Relaxed point defects in TiAu2K2Te4 (C222)

Each is one defect in a periodic cell, named by the atoms that it adds and removes. Nearby atoms may have rearranged, and its site needn't be the most stable one. Unless it was free, the lattice is the bulk crystal's, which may come from another functional.

One interstitial H atom (Au12HK12Te24Ti6, charge +1), loosely relaxed in r2SCAN+rVV10:
55
Lattice="0 0 -12.4646 9.3692 7.1652 -6.2323 9.3692 -7.1652 -6.2323" pbc="T T T"
Ti 18.687 0.027 -24.884
Te 14.017 -1.632 -20.193
Ti 12.513 -0.004 -18.723
Au 15.624 -0.05 -18.66
Te 10.869 -5.523 -17.226
Te 11.006 -1.592 -17.225
Te 7.733 1.579 -17.199
Te 13.998 1.609 -17.22
K 10.923 3.541 -17.134
K 7.851 -3.452 -17.027
Te 7.903 5.584 -17.042
Au 6.24 -0.043 -15.583
Au 12.485 0.045 -15.592
Au 9.407 -7.053 -15.523
K 4.673 -3.551 -14.055
K 10.869 -3.642 -14.058
Te 13.876 -1.697 -14.011
Te 4.717 1.575 -13.976
K 7.779 3.55 -13.993
Te 7.83 -5.532 -13.902
Te 7.745 -1.607 -13.927
Te 10.986 1.633 -13.949
Te 10.814 5.561 -13.938
H 16.734 -0.901 -13.629
Au 15.71 -0.204 -12.666
Au 3.083 -0.024 -12.47
Ti 6.21 -0.01 -12.463
Au 9.355 0.038 -12.456
Ti 12.442 -0.037 -12.507
Ti 9.344 -7.144 -12.42
Te 14.172 1.437 -11.113
Te 10.893 -5.51 -10.992
Te 4.712 -1.62 -10.976
Te 10.973 -1.596 -10.979
Te 7.706 1.61 -10.966
K 7.79 -3.557 -10.873
K 4.68 3.555 -10.901
K 10.929 3.56 -10.872
Te 7.892 5.6 -10.862
Au 12.596 -0.019 -9.412
Au 9.333 -6.954 -9.308
Au 6.232 -0.025 -9.342
K 4.625 -3.497 -7.851
K 10.978 -3.549 -7.841
Te 11.055 1.599 -7.793
K 7.837 3.391 -7.812
Te 7.777 -1.607 -7.736
Te 4.721 1.566 -7.71
Te 10.759 5.614 -7.735
Te 7.842 -5.361 -7.628
Au 9.395 0.037 -6.264
Au 3.103 -0.04 -6.206
Ti 6.23 -0.043 -6.227
Te 4.734 -1.667 -4.738
K 4.681 3.542 -4.637

One interstitial H atom (Au12HK12Te24Ti6, charge -1), loosely relaxed in r2SCAN+rVV10:
55
Lattice="0 0 -12.4646 9.3692 7.1652 -6.2323 9.3692 -7.1652 -6.2323" pbc="T T T"
K 14.033 3.577 -20.308
Te 13.913 -1.648 -20.245
Au 15.578 -0.139 -18.769
Ti 12.46 -0.011 -18.719
Ti 9.378 7.156 -18.67
Te 14.001 1.572 -17.254
Te 10.866 -5.567 -17.173
Te 10.982 -1.626 -17.204
Te 7.739 1.627 -17.22
Te 7.883 5.572 -17.16
K 7.778 -3.616 -17.129
K 14.071 -3.55 -17.107
K 10.944 3.601 -17.049
Au 6.249 0.007 -15.593
Au 12.499 0.004 -15.592
Au 9.373 -7.146 -15.448
Te 7.73 -5.498 -14.058
K 10.914 -3.646 -14.039
Te 7.745 -1.616 -13.98
Te 10.979 1.606 -13.973
K 7.811 3.679 -14.013
Te 13.978 -1.621 -13.95
Te 4.77 1.624 -13.943
Te 10.864 5.513 -13.931
Ti 6.258 -0.01 -12.47
Au 9.359 -0.005 -12.484
Ti 12.467 -0.003 -12.481
Au 15.622 -0.014 -12.451
Ti 9.25 -6.912 -12.352
Au 3.14 0.029 -12.439
H 8.264 -6.031 -11.353
Te 4.767 -1.632 -10.989
Te 10.98 -1.61 -10.979
Te 7.748 1.599 -10.967
Te 13.967 1.631 -11.014
Te 7.856 5.506 -10.953
K 7.825 -3.58 -10.889
K 10.899 3.668 -10.903
Te 10.972 -5.504 -10.839
Au 12.466 0.042 -9.372
Au 6.259 -0.021 -9.345
Au 9.452 7.04 -9.301
K 4.631 -3.529 -7.852
K 10.909 -3.611 -7.79
K 7.785 3.637 -7.822
Te 7.892 -5.602 -7.74
Te 7.729 -1.646 -7.707
Te 4.74 1.595 -7.738
Te 10.962 1.623 -7.723
Te 10.912 5.504 -7.645
Au 3.03 0.033 -6.226
Ti 6.231 0.003 -6.237
Au 9.355 -0.015 -6.235
Te 4.726 -1.589 -4.753
K 4.679 3.564 -4.654

One interstitial H atom (Au32HK32Te64Ti16, atomic moments summing to 0.7 μB), relaxed in r2SCAN+rVV10:
145
Lattice="12.4923 0 -12.4646 12.4923 0 12.4646 0 -14.3305 -12.4646" pbc="T T T"
Te 11.001 -12.722 -20.185
Ti 18.734 -14.328 -18.695
Te 7.738 -12.744 -17.2
Te 14.002 -12.73 -17.206
Te 14.087 -8.787 -17.208
K 10.933 -10.761 -17.115
K 17.166 -10.734 -17.112
Au 15.598 -7.184 -15.589
K 14.055 -10.748 -14.066
Te 4.746 -12.719 -13.957
Te 11.003 -12.707 -13.955
Te 17.236 -12.723 -13.969
K 7.82 -10.8 -13.983
Te 17.114 -8.777 -13.965
Te 10.861 -8.746 -13.955
Te 14.11 -5.55 -13.969
Au 3.123 -14.327 -12.462
Ti 6.249 -14.325 -12.462
Au 9.371 -14.317 -12.463
Ti 12.499 -14.323 -12.464
Ti 18.742 -14.318 -12.466
Au 21.864 -14.314 -12.458
Au 6.246 -7.159 -12.454
Ti 15.606 -7.163 -12.48
Au 18.744 -7.188 -12.451
Au 12.484 -7.146 -12.459
Ti 9.365 -7.154 -12.448
Te 1.501 -12.708 -10.97
Te 7.741 -12.712 -10.961
Te 13.996 -12.71 -10.973
Te 20.235 -12.698 -10.971
Te 7.866 -8.769 -10.957
Te 14.106 -8.773 -10.984
Te 10.864 -5.538 -10.955
Te 17.101 -5.545 -10.995
Te 10.995 -1.601 -10.975
K 17.182 -10.754 -10.915
K 23.413 -10.761 -10.883
K 4.677 -10.741 -10.877
K 10.926 -10.74 -10.882
Te 20.4 -8.688 -10.892
K 7.81 -3.571 -10.861
K 14.049 -3.582 -10.883
Au 18.75 -14.329 -9.351
Au 15.578 -7.127 -9.379
Au 12.5 0.001 -9.35
Au 6.231 -14.312 -9.347
Au 12.502 -14.323 -9.345
Au 9.367 -7.154 -9.339
K 13.994 -10.794 -7.826
K 20.288 -10.787 -7.785
K 1.543 -10.73 -7.829
K 7.799 -10.742 -7.815
Te 16.999 -8.863 -7.806
Te 23.274 -8.756 -7.788
K 10.922 -3.583 -7.812
K 17.168 -3.555 -7.843
Te 4.733 -12.714 -7.71
Te 10.992 -12.716 -7.72
Te 17.235 -12.74 -7.72
Te 4.603 -8.779 -7.731
Te 10.853 -8.775 -7.714
Te 7.855 -5.555 -7.713
Te 14.108 -5.55 -7.705
Te 20.375 -5.348 -7.682
Te 7.747 -1.626 -7.731
Te 13.991 -1.621 -7.732
H 20.198 -8.039 -7.185
Au 18.787 -7.385 -6.397
Ti 15.606 -7.212 -6.271
Au 9.37 -14.318 -6.217
Ti 12.5 -14.323 -6.23
Ti 21.732 -7.265 -6.23
Ti 3.091 -7.178 -6.239
Au 6.227 -7.173 -6.23
Ti 9.351 -7.166 -6.223
Au 12.482 -7.167 -6.22
Au 24.908 -7.215 -6.234
Ti 6.246 -0.024 -6.232
Au 9.373 -0.009 -6.235
Ti 12.502 -0.007 -6.234
Au 15.62 -0.022 -6.228
Te 17.255 -5.695 -4.846
Te 23.313 -5.528 -4.807
Te 7.729 -12.711 -4.731
Te 13.998 -12.71 -4.738
Te 7.854 -8.775 -4.728
Te 14.112 -8.776 -4.732
Te 4.591 -5.561 -4.75
Te 10.856 -5.553 -4.735
K 1.539 -3.593 -4.65
K 14.084 -3.602 -4.654
Te 4.742 -1.63 -4.734
Te 11.004 -1.615 -4.74
Te 17.248 -1.646 -4.744
K 10.917 -10.743 -4.636
K 17.185 -10.747 -4.646
K 7.801 -3.588 -4.638
K 20.329 -3.52 -4.599
Te 20.391 -8.845 -4.501
Au 15.672 -7.153 -3.159
Au 12.5 -14.319 -3.113
Au 9.357 -7.163 -3.108
Au 21.896 -7.07 -3.1
Au 6.238 -0.013 -3.111
Au 12.497 0.001 -3.114
Au 18.735 -0.013 -3.12
K 14.057 -10.753 -1.594
K 7.807 -10.71 -1.56
K 4.678 -3.578 -1.595
K 10.929 -3.56 -1.61
K 17.186 -3.582 -1.598
K 23.427 -3.602 -1.603
Te 10.998 -12.707 -1.491
Te 10.857 -8.776 -1.485
Te 17.121 -8.77 -1.49
Te 7.86 -5.55 -1.485
Te 14.145 -5.551 -1.543
Te 20.358 -5.518 -1.45
Te 1.498 -1.607 -1.491
Te 7.748 -1.608 -1.484
Te 13.992 -1.614 -1.49
Te 20.243 -1.598 -1.482
Ti 12.497 -14.32 0
Ti 15.619 -7.154 -0.017
Ti 9.383 -7.139 0.007
Au 12.508 -7.148 -0.035
Au 15.618 0 0
Te 10.917 -5.491 1.434
Te 14.114 -8.766 1.468
Te 17.103 -5.547 1.495
Te 4.746 -1.602 1.496
Te 10.997 -1.593 1.494
Te 17.248 -1.606 1.49
K 7.814 -3.577 1.589
K 14.062 -3.573 1.581
Au 15.599 -7.159 3.112
Au 9.378 -6.92 3.131
K 10.96 -3.562 4.636
K 17.152 -3.599 4.643
Te 14.065 -5.591 4.742
Te 7.749 -1.574 4.734
Te 13.993 -1.614 4.74
Au 15.614 -0.012 6.243
Te 10.999 -1.591 7.733
